Relaxed structures: C2/c Ta2O5(100) on P21 HfZrO4(10-2) [ferroelectric hafnia (210)]

2 cells of Ta2O5(100) on 1 of HfZrO4(10-2), with [010] along [010]; the film is strained by +4.6% and +3.1% in the plane and −2.5% along its normal. The learned potential PET-MAD placed the film on the substrate, for up to three pairs of terminations. DFT then relaxed up to 6 Å on each side of the interface, with the rest of the substrate held and the rest of the film rigid, and the same atoms of each slab alone.

The interface (16 Hf, 124 O, 24 Ta and 16 Zr atoms), relaxed in r2SCAN+rVV10:
180
Lattice="5.0603 0 0 0 11.3616 0 0 0 50.4" pbc="T T F"
O 1.368 4.872 6.882
O 1.587 10.679 6.925
Zr 2.374 6.415 7.559
Hf 0.441 0.662 7.75
O 1.16 8.015 7.704
O 1.599 2.275 7.874
O 3.64 8.148 7.873
O 4.154 2.334 7.953
Zr 0.257 3.958 8.311
O 4.137 5.685 8.272
Hf 2.388 9.625 8.433
O 4.069 10.917 8.621
Hf 4.942 7.504 9.295
O 1.514 0.152 9.432
O 1.582 6.122 9.384
Zr 2.731 2.023 9.571
O 1.373 3.62 10.017
O 1.186 8.995 10.12
O 3.886 3.712 10.214
O 3.704 9.056 10.314
O 4.38 1.262 10.634
Zr 4.965 10.682 10.67
O 4.27 6.402 10.924
Hf 2.571 5.185 10.97
O 1.856 1.8 11.665
Hf 0.066 2.923 11.722
O 1.8 6.89 12.01
Zr 2.492 8.789 12.004
O 1.254 10.521 12.33
O 1.252 4.476 12.494
O 3.782 10.608 12.476
O 3.784 4.562 12.64
O 4.362 8.197 12.928
Zr 5.04 6.275 12.958
Hf 2.516 0.738 13.259
O 4.335 1.874 13.256
O 1.805 8.74 14.041
Hf 5.046 9.876 14.038
Zr 2.51 4.338 14.339
O 1.832 2.416 14.37
O 1.254 6.051 14.657
O 1.252 0.006 14.821
O 3.782 6.138 14.804
O 3.784 0.092 14.967
Zr 5.04 1.806 15.285
O 4.362 3.728 15.255
Hf 2.516 7.629 15.586
O 4.335 8.765 15.583
O 1.805 4.27 16.369
Hf 5.046 5.406 16.365
O 1.832 9.308 16.697
Zr 2.51 11.23 16.666
O 1.254 1.581 16.984
O 3.782 1.668 17.131
O 1.252 6.898 17.148
O 3.784 6.984 17.294
Zr 5.04 8.697 17.612
O 4.362 10.619 17.582
Hf 2.516 3.16 17.913
O 4.335 4.296 17.91
Hf 5.046 0.936 18.693
O 1.805 11.162 18.696
O 1.832 4.838 19.024
Zr 2.51 6.76 18.993
O 1.254 8.473 19.311
O 1.252 2.428 19.475
O 3.782 8.56 19.458
O 3.79 2.507 19.642
Zr 5.028 4.245 19.935
O 4.354 6.151 19.903
Hf 2.548 10.078 20.243
O 4.364 11.222 20.283
O 1.775 6.662 21.025
Hf 0.011 7.825 21.005
O 1.843 0.402 21.341
Zr 2.466 2.341 21.301
O 1.196 4 21.645
O 3.74 4.069 21.751
O 1.291 9.323 21.777
O 3.816 9.393 21.945
Zr 0.09 11.045 22.328
O 4.114 1.59 22.526
Hf 2.498 5.57 22.638
O 4.21 6.836 22.552
O 1.641 2.203 23.325
Hf 4.989 3.428 23.392
O 1.718 7.327 23.703
Zr 2.66 9.165 23.668
O 1.492 10.801 23.973
O 4.026 10.783 24.031
O 1.218 4.861 24.11
O 3.786 4.932 24.179
Hf 2.87 0.992 24.331
Zr 5.035 6.502 24.477
O 4.118 8.285 24.898
O 4.306 2.357 25.05
O 2.539 0.859 26.32
O 2.374 9.428 26.33
O 2.415 3.683 26.518
O 2.749 6.529 26.552
O 0.198 6.607 26.565
Ta 3.723 8.216 26.863
Ta 3.909 2.538 27.009
Ta 1.533 5.222 27.131
O 5.029 9.571 27.248
Ta 1.299 10.948 27.196
O 0.052 0.983 27.278
O 5.012 3.967 27.324
O 3.222 2.286 28.843
O 3.312 8.001 28.789
O 1.972 5.254 28.932
O 1.995 10.866 28.902
O 4.87 0.481 30.229
O 0.277 3.331 30.234
O 4.858 6.164 30.227
O 0.293 9.01 30.244
Ta 3.838 1.959 30.577
Ta 3.84 7.648 30.559
Ta 1.262 4.802 30.659
Ta 1.268 10.486 30.662
O 2.238 6.716 31.349
O 2.897 9.542 31.345
O 2.239 1.02 31.355
O 2.889 3.858 31.352
O 4.764 2.162 32.477
O 0.362 5.003 32.477
O 4.764 7.843 32.477
O 0.362 10.684 32.477
Ta 1.309 1.236 33.22
Ta 3.816 4.076 33.219
Ta 1.309 6.917 33.22
Ta 3.816 9.757 33.219
O 2.324 2.696 33.608
O 2.803 5.538 33.605
O 2.324 8.377 33.608
O 2.803 11.219 33.605
O 0.607 0.778 34.943
O 4.519 3.621 34.942
O 0.607 6.459 34.943
O 4.519 9.302 34.942
O 2.802 1.699 36.278
O 2.326 4.541 36.279
O 2.802 7.38 36.278
O 2.326 10.222 36.279
Ta 1.308 0.32 36.664
Ta 3.816 3.161 36.663
Ta 1.308 6 36.664
Ta 3.816 8.842 36.663
O 0.361 2.233 37.409
O 4.763 5.074 37.409
O 0.361 7.913 37.409
O 4.763 10.755 37.409
O 2.234 0.528 38.521
O 2.892 3.369 38.522
O 2.234 6.209 38.521
O 2.892 9.05 38.522
Ta 1.271 2.445 39.258
Ta 3.855 5.285 39.258
Ta 1.271 8.126 39.258
Ta 3.855 10.966 39.258
O 4.847 1.078 39.645
O 0.281 3.92 39.643
O 4.847 6.759 39.645
O 0.281 9.601 39.643
O 1.883 2.057 41.018
O 3.238 4.897 41.017
O 1.883 7.738 41.018
O 3.238 10.577 41.017
Ta 1.38 2.035 42.834
Ta 3.734 4.875 42.834
Ta 1.38 7.715 42.834
Ta 3.734 10.556 42.834
O 0.035 0.598 42.911
O 0.018 3.438 42.916
O 0.035 6.279 42.911
O 0.018 9.119 42.916
O 2.564 0.616 43.487
O 2.55 3.457 43.483
O 2.564 6.297 43.487
O 2.55 9.138 43.483

The strained slab of C2/c Ta2O5(100) alone (60 O and 24 Ta atoms), relaxed in r2SCAN+rVV10:
84
Lattice="5.0603 0 0 0 11.3616 0 0 0 30.24" pbc="T T F"
O 2.564 0.945 6.575
O 2.55 3.785 6.575
O 2.564 6.626 6.575
O 2.551 9.466 6.575
O 0.034 0.958 7.176
Ta 3.734 2.371 7.222
O 0.02 3.799 7.176
Ta 1.384 5.212 7.222
O 0.034 6.639 7.176
Ta 3.734 8.052 7.222
O 0.02 9.48 7.175
Ta 1.384 10.893 7.222
O 3.232 2.341 9.038
O 1.887 5.181 9.037
O 3.232 8.021 9.038
O 1.887 10.862 9.037
O 4.846 0.495 10.426
O 0.275 3.335 10.427
O 4.846 6.176 10.426
O 0.275 9.016 10.427
Ta 3.849 1.975 10.798
Ta 1.272 4.816 10.798
Ta 3.849 7.656 10.798
Ta 1.272 10.496 10.798
O 2.232 1.036 11.532
O 2.889 3.875 11.532
O 2.232 6.716 11.532
O 2.889 9.556 11.532
O 4.763 2.173 12.658
O 0.361 5.013 12.658
O 4.763 7.853 12.658
O 0.361 10.694 12.658
Ta 1.308 1.246 13.402
Ta 3.815 4.086 13.401
Ta 1.308 6.927 13.402
Ta 3.815 9.767 13.401
O 2.323 2.706 13.789
O 2.802 5.548 13.787
O 2.323 8.387 13.789
O 2.802 11.229 13.787
O 0.606 0.788 15.125
O 4.519 3.631 15.124
O 0.606 6.469 15.125
O 4.519 9.312 15.124
O 2.801 1.709 16.46
O 2.325 4.551 16.461
O 2.801 7.39 16.46
O 2.325 10.232 16.461
Ta 1.307 0.33 16.846
Ta 3.815 3.171 16.845
Ta 1.307 6.011 16.846
Ta 3.815 8.852 16.845
O 0.36 2.243 17.591
O 4.763 5.085 17.591
O 0.36 7.924 17.591
O 4.763 10.765 17.591
O 2.233 0.539 18.703
O 2.891 3.38 18.703
O 2.233 6.219 18.703
O 2.891 9.06 18.703
Ta 1.27 2.455 19.44
Ta 3.854 5.296 19.44
Ta 1.27 8.136 19.44
Ta 3.854 10.976 19.44
O 4.846 1.088 19.827
O 0.28 3.93 19.825
O 4.846 6.769 19.827
O 0.28 9.611 19.825
O 1.882 2.067 21.2
O 3.237 4.907 21.199
O 1.882 7.748 21.2
O 3.237 10.588 21.199
Ta 1.379 2.045 23.016
Ta 3.733 4.886 23.016
Ta 1.379 7.726 23.016
Ta 3.733 10.566 23.016
O 0.034 0.609 23.093
O 0.018 3.449 23.097
O 0.034 6.289 23.093
O 0.018 9.129 23.097
O 2.563 0.626 23.668
O 2.549 3.467 23.665
O 2.563 6.307 23.668
O 2.549 9.148 23.665
